Relaxed structures: Mg2Rh5GaB2

In Mg2Rh5GaB2, one Ga atom in 4 was replaced by In, Sn or Pb. All runs used one cell of 40 atoms, in which the atoms and the lattice relaxed.

Mg2Rh5GaB2 (P4/mbm), relaxed in r2SCAN:
{"group": "P4/mbm", "cell": {"a": 9.337, "c": 2.909}, "sites": [["B", "4g", 0.1267, 0.3733, 0], ["Ga", "2a", 0, 0, 0], ["Mg", "4g", 0.1758, 0.6758, 0], ["Rh", "2c", 0, 0.5, 0.5], ["Rh", "8j", 0.0711, 0.2153, 0.5]]}

Mg2Rh5GaB2 (P4/mbm), relaxed in PBEsol:
{"group": "P4/mbm", "cell": {"a": 9.311, "c": 2.895}, "sites": [["B", "4g", 0.1264, 0.3736, 0], ["Ga", "2a", 0, 0, 0], ["Mg", "4g", 0.1759, 0.6759, 0], ["Rh", "2c", 0, 0.5, 0.5], ["Rh", "8j", 0.0707, 0.2153, 0.5]]}

Mg2Rh5GaB2 (P4/mbm), relaxed in r2SCAN+SOC:
{"group": "P4/mbm", "cell": {"a": 9.337, "c": 2.909}, "sites": [["B", "4g", 0.1266, 0.3734, 0], ["Ga", "2a", 0, 0, 0], ["Mg", "4g", 0.1758, 0.6758, 0], ["Rh", "2c", 0, 0.5, 0.5], ["Rh", "8j", 0.0711, 0.2153, 0.5]]}

Mg2Rh5GaB2 (P4/mbm), relaxed in HSE06:
{"group": "P4/mbm", "cell": {"a": 9.317, "c": 2.894}, "sites": [["B", "4g", 0.1263, 0.3737, 0], ["Ga", "2a", 0, 0, 0], ["Mg", "4g", 0.1757, 0.6757, 0], ["Rh", "2c", 0, 0.5, 0.5], ["Rh", "8j", 0.0714, 0.2157, 0.5]]}

In substituting for Ga in Mg2Rh5GaB2 (P4/mbm), 1 in 4, relaxed in r2SCAN:
{"group": "P4/m", "cell": {"a": 9.391, "c": 5.843}, "sites": [["B", "4j", 0.1277, 0.3744, 0], ["B", "4k", 0.1292, 0.3787, 0.5], ["Ga", "1b", 0, 0, 0.5], ["Ga", "1c", 0.5, 0.5, 0], ["Ga", "1d", 0.5, 0.5, 0.5], ["In", "1a", 0, 0, 0], ["Mg", "4j", 0.1753, 0.6775, 0], ["Mg", "4k", 0.1779, 0.6737, 0.5], ["Rh", "4i", 0, 0.5, 0.2488], ["Rh", "8l", 0.0742, 0.2206, 0.2564], ["Rh", "8l", 0.2851, 0.432, 0.2489]]}

In substituting for Ga in Mg2Rh5GaB2 (P4/mbm), 1 in 4, relaxed in PBEsol:
{"group": "P4/m", "cell": {"a": 9.363, "c": 5.814}, "sites": [["B", "4j", 0.1275, 0.3746, 0], ["B", "4k", 0.1289, 0.379, 0.5], ["Ga", "1b", 0, 0, 0.5], ["Ga", "1c", 0.5, 0.5, 0], ["Ga", "1d", 0.5, 0.5, 0.5], ["In", "1a", 0, 0, 0], ["Mg", "4j", 0.1754, 0.6776, 0], ["Mg", "4k", 0.1778, 0.674, 0.5], ["Rh", "4i", 0, 0.5, 0.2487], ["Rh", "8l", 0.0737, 0.2204, 0.2564], ["Rh", "8l", 0.2851, 0.4322, 0.2489]]}

In substituting for Ga in Mg2Rh5GaB2 (P4/mbm), 1 in 4, relaxed in r2SCAN+SOC:
{"group": "P4/m", "cell": {"a": 9.391, "c": 5.843}, "sites": [["B", "4j", 0.1277, 0.3744, 0], ["B", "4k", 0.1292, 0.3787, 0.5], ["Ga", "1b", 0, 0, 0.5], ["Ga", "1c", 0.5, 0.5, 0], ["Ga", "1d", 0.5, 0.5, 0.5], ["In", "1a", 0, 0, 0], ["Mg", "4j", 0.1753, 0.6775, 0], ["Mg", "4k", 0.1779, 0.6737, 0.5], ["Rh", "4i", 0, 0.5, 0.2488], ["Rh", "8l", 0.0742, 0.2205, 0.2564], ["Rh", "8l", 0.2851, 0.432, 0.2489]]}

In substituting for Ga in Mg2Rh5GaB2 (P4/mbm), 1 in 4, relaxed in HSE06:
{"group": "P4/m", "cell": {"a": 9.372, "c": 5.812}, "sites": [["B", "4j", 0.1275, 0.375, 0], ["B", "4k", 0.1287, 0.3785, 0.5], ["Ga", "1b", 0, 0, 0.5], ["Ga", "1c", 0.5, 0.5, 0], ["Ga", "1d", 0.5, 0.5, 0.5], ["In", "1a", 0, 0, 0], ["Mg", "4j", 0.1754, 0.677, 0], ["Mg", "4k", 0.1775, 0.6739, 0.5], ["Rh", "4i", 0, 0.5, 0.2491], ["Rh", "8l", 0.0745, 0.2208, 0.2558], ["Rh", "8l", 0.2847, 0.4317, 0.2491]]}

Sn substituting for Ga in Mg2Rh5GaB2 (P4/mbm), 1 in 4, relaxed in r2SCAN:
{"group": "P4/m", "cell": {"a": 9.393, "c": 5.838}, "sites": [["B", "4j", 0.1282, 0.3759, 0], ["B", "4k", 0.1292, 0.3792, 0.5], ["Ga", "1b", 0, 0, 0.5], ["Ga", "1c", 0.5, 0.5, 0], ["Ga", "1d", 0.5, 0.5, 0.5], ["Mg", "4j", 0.1771, 0.6751, 0], ["Mg", "4k", 0.1774, 0.6744, 0.5], ["Rh", "4i", 0, 0.5, 0.2492], ["Rh", "8l", 0.0738, 0.2197, 0.2542], ["Rh", "8l", 0.2851, 0.4315, 0.2494], ["Sn", "1a", 0, 0, 0]]}

Sn substituting for Ga in Mg2Rh5GaB2 (P4/mbm), 1 in 4, relaxed in PBEsol:
{"group": "P4/m", "cell": {"a": 9.365, "c": 5.811}, "sites": [["B", "4j", 0.1279, 0.376, 0], ["B", "4k", 0.1289, 0.3794, 0.5], ["Ga", "1b", 0, 0, 0.5], ["Ga", "1c", 0.5, 0.5, 0], ["Ga", "1d", 0.5, 0.5, 0.5], ["Mg", "4j", 0.177, 0.6755, 0], ["Mg", "4k", 0.1774, 0.6745, 0.5], ["Rh", "4i", 0, 0.5, 0.2491], ["Rh", "8l", 0.0733, 0.2197, 0.2543], ["Rh", "8l", 0.2852, 0.4317, 0.2494], ["Sn", "1a", 0, 0, 0]]}

Sn substituting for Ga in Mg2Rh5GaB2 (P4/mbm), 1 in 4, relaxed in r2SCAN+SOC:
{"group": "P4/m", "cell": {"a": 9.392, "c": 5.839}, "sites": [["B", "4j", 0.1282, 0.3759, 0], ["B", "4k", 0.1291, 0.3792, 0.5], ["Ga", "1b", 0, 0, 0.5], ["Ga", "1c", 0.5, 0.5, 0], ["Ga", "1d", 0.5, 0.5, 0.5], ["Mg", "4j", 0.1771, 0.6751, 0], ["Mg", "4k", 0.1774, 0.6744, 0.5], ["Rh", "4i", 0, 0.5, 0.2492], ["Rh", "8l", 0.0738, 0.2197, 0.2542], ["Rh", "8l", 0.2851, 0.4315, 0.2495], ["Sn", "1a", 0, 0, 0]]}

Sn substituting for Ga in Mg2Rh5GaB2 (P4/mbm), 1 in 4, relaxed in HSE06:
{"group": "P4/m", "cell": {"a": 9.369, "c": 5.809}, "sites": [["B", "4j", 0.1276, 0.3766, 0], ["B", "4k", 0.1284, 0.3791, 0.5], ["Ga", "1b", 0, 0, 0.5], ["Ga", "1c", 0.5, 0.5, 0], ["Ga", "1d", 0.5, 0.5, 0.5], ["Mg", "4j", 0.1771, 0.6746, 0], ["Mg", "4k", 0.177, 0.6745, 0.5], ["Rh", "4i", 0, 0.5, 0.2495], ["Rh", "8l", 0.0741, 0.2196, 0.2536], ["Rh", "8l", 0.2848, 0.4309, 0.2496], ["Sn", "1a", 0, 0, 0]]}

Pb substituting for Ga in Mg2Rh5GaB2 (P4/mbm), 1 in 4, relaxed in r2SCAN:
{"group": "P4/m", "cell": {"a": 9.417, "c": 5.852}, "sites": [["B", "4j", 0.1288, 0.3768, 0], ["B", "4k", 0.1298, 0.3806, 0.5], ["Ga", "1b", 0, 0, 0.5], ["Ga", "1c", 0.5, 0.5, 0], ["Ga", "1d", 0.5, 0.5, 0.5], ["Mg", "4j", 0.1784, 0.6741, 0], ["Mg", "4k", 0.178, 0.6735, 0.5], ["Pb", "1a", 0, 0, 0], ["Rh", "4i", 0, 0.5, 0.2486], ["Rh", "8l", 0.0754, 0.2219, 0.2567], ["Rh", "8l", 0.2853, 0.4326, 0.2493]]}

Pb substituting for Ga in Mg2Rh5GaB2 (P4/mbm), 1 in 4, relaxed in PBEsol:
{"group": "P4/m", "cell": {"a": 9.388, "c": 5.824}, "sites": [["B", "4j", 0.1285, 0.3768, 0], ["B", "4k", 0.1295, 0.381, 0.5], ["Ga", "1b", 0, 0, 0.5], ["Ga", "1c", 0.5, 0.5, 0], ["Ga", "1d", 0.5, 0.5, 0.5], ["Mg", "4j", 0.1779, 0.6748, 0], ["Mg", "4k", 0.178, 0.6737, 0.5], ["Pb", "1a", 0, 0, 0], ["Rh", "4i", 0, 0.5, 0.2485], ["Rh", "8l", 0.0748, 0.2218, 0.2567], ["Rh", "8l", 0.2854, 0.4328, 0.2492]]}

Pb substituting for Ga in Mg2Rh5GaB2 (P4/mbm), 1 in 4, relaxed in r2SCAN+SOC:
{"group": "P4/m", "cell": {"a": 9.415, "c": 5.852}, "sites": [["B", "4j", 0.1287, 0.3768, 0], ["B", "4k", 0.1297, 0.3804, 0.5], ["Ga", "1b", 0, 0, 0.5], ["Ga", "1c", 0.5, 0.5, 0], ["Ga", "1d", 0.5, 0.5, 0.5], ["Mg", "4j", 0.1785, 0.6739, 0], ["Mg", "4k", 0.1779, 0.6735, 0.5], ["Pb", "1a", 0, 0, 0], ["Rh", "4i", 0, 0.5, 0.2486], ["Rh", "8l", 0.0754, 0.2217, 0.2565], ["Rh", "8l", 0.2853, 0.4326, 0.2493]]}

Pb substituting for Ga in Mg2Rh5GaB2 (P4/mbm), 1 in 4, relaxed in HSE06:
{"group": "P4/m", "cell": {"a": 9.393, "c": 5.82}, "sites": [["B", "4j", 0.1282, 0.3776, 0], ["B", "4k", 0.129, 0.3803, 0.5], ["Ga", "1b", 0, 0, 0.5], ["Ga", "1c", 0.5, 0.5, 0], ["Ga", "1d", 0.5, 0.5, 0.5], ["Mg", "4j", 0.1783, 0.6737, 0], ["Mg", "4k", 0.1776, 0.6736, 0.5], ["Pb", "1a", 0, 0, 0], ["Rh", "4i", 0, 0.5, 0.249], ["Rh", "8l", 0.0756, 0.2217, 0.2558], ["Rh", "8l", 0.285, 0.4321, 0.2495]]}
